Relaxed surfaces of Sr2SbCl (R-3m)

Miller indices refer to the conventional cell with roughly a = 4.6 Å, c = 22.6 Å. A slab's termination, or an adsorbate's site, needn't be the most stable one. Unless it was free, the lattice is the bulk crystal's, which may come from another functional.

A (0001) slab (4 Cl, 4 Sb and 8 Sr atoms), relaxed in r2SCAN with the first 6 atoms held:
16
Lattice="4.7686 0 0 0 8.2595 0 0 0 29.5512" pbc="T T F"
Sr 0 0 12.926
Sr 2.384 4.13 12.926
Cl 0 2.753 14.776
Cl 2.384 6.883 14.776
Sr 2.384 1.377 16.625
Sr 0 5.506 16.625
Cl 0 0.139 7.994
Sr 2.384 7.1 9.458
Sr 0 2.572 9.648
Sb 0 5.488 11.111
Sb 2.384 1.393 11.366
Sb 0 8.243 18.185
Sb 2.384 4.148 18.44
Sr 2.384 7.064 19.903
Sr 0 2.536 20.093
Cl 2.384 1.238 21.557

A (0001) slab (2 Cl, 2 Sb and 4 Sr atoms), relaxed in r2SCAN with the first 4 atoms held:
8
Lattice="4.7686 0 0 -2.3843 4.1297 0 0 0 27.702" pbc="T T F"
Sr 2.384 1.377 11.077
Cl 0 0 12.926
Sr 0 2.753 14.776
Sb 2.384 1.377 16.464
Sr 0 0 7.678
Sb 0 2.753 9.3
Sr 0 0 18.521
Cl 0 2.753 19.7

A (10-17) slab (12 Cl, 12 Sb and 24 Sr atoms), relaxed in r2SCAN with the first 18 atoms held:
48
Lattice="9.5372 0 0 -2.3843 11.9548 0 0 0 30.0654" pbc="T T F"
Cl 2.384 0.984 12.588
Cl 7.153 0.984 12.588
Sr 2.384 10.735 13.264
Sr 7.153 10.735 13.264
Sb 0 8.626 13.811
Sb 4.769 8.626 13.811
Sr 2.384 6.517 14.357
Sr 7.153 6.517 14.357
Cl 0 4.313 15.033
Cl 4.769 4.313 15.033
Sr 2.384 2.109 15.709
Sr 7.153 2.109 15.709
Sb 0 0 16.255
Sb 4.769 0 16.255
Sr 0 9.846 16.801
Sr 4.769 9.846 16.801
Cl 2.384 7.642 17.477
Cl 7.153 7.642 17.477
Cl 0.028 6.113 7.895
Sr 2.192 4.079 8.385
Sr 7.423 4.065 8.389
Sb 4.811 2.089 8.659
Sb 0.045 1.795 8.881
Sr 7.1 0.036 9.64
Sr 2.555 0.081 9.617
Cl 6.842 9.792 10.27
Cl 2.406 9.964 10.259
Sr 0.014 7.379 10.716
Sr 4.834 7.523 10.893
Sb 2.434 5.349 11.335
Sb 7.165 5.317 11.349
Sr 4.793 3.224 11.765
Sr 0.039 3.198 11.885
Sr 4.73 5.428 18.18
Sr -0.024 5.402 18.3
Sb 2.335 3.277 18.73
Sb 7.141 3.309 18.716
Sr -0.065 1.103 19.172
Sr 4.755 1.247 19.349
Cl -0.022 10.617 19.806
Cl 5.08 10.788 19.795
Sr 2.213 8.546 20.449
Sr 7.206 8.59 20.425
Sb 4.723 6.831 21.184
Sb -0.042 6.537 21.407
Sr 2.577 4.547 21.68
Sr 6.883 4.561 21.676
Cl 4.741 2.513 22.171

A (1 0 -1 10) slab (7 Cl, 7 Sb and 14 Sr atoms), relaxed in r2SCAN with the first 10 atoms held:
28
Lattice="4.7686 0 0 0 15.4778 0 0 0 28.4724" pbc="T T F"
Cl 0 4.852 12.348
Sb 2.384 12.591 12.348
Sr 0 10.595 13.221
Sr 2.384 2.782 13.364
Sb 0 0.786 14.236
Cl 2.384 8.525 14.236
Sr 2.384 14.268 15.109
Sr 0 6.455 15.252
Sb 2.384 4.459 16.124
Cl 0 12.198 16.124
Sr 0 6.993 7.789
Sb 2.384 5.06 8.451
Cl 0 13.029 8.799
Sr 2.384 11.28 9.506
Sr 0 3.314 9.69
Sb 0 9.022 10.256
Cl 2.384 1.484 10.545
Sr 2.384 7.028 11.183
Sr 0 14.556 11.409
Sr 0 2.494 17.063
Sr 2.384 10.022 17.289
Cl 2.384 0.087 17.927
Sb 0 8.028 18.217
Sr 0 13.736 18.783
Sr 2.384 5.77 18.966
Cl 0 4.02 19.673
Sb 2.384 11.99 20.022
Sr 0 10.056 20.683
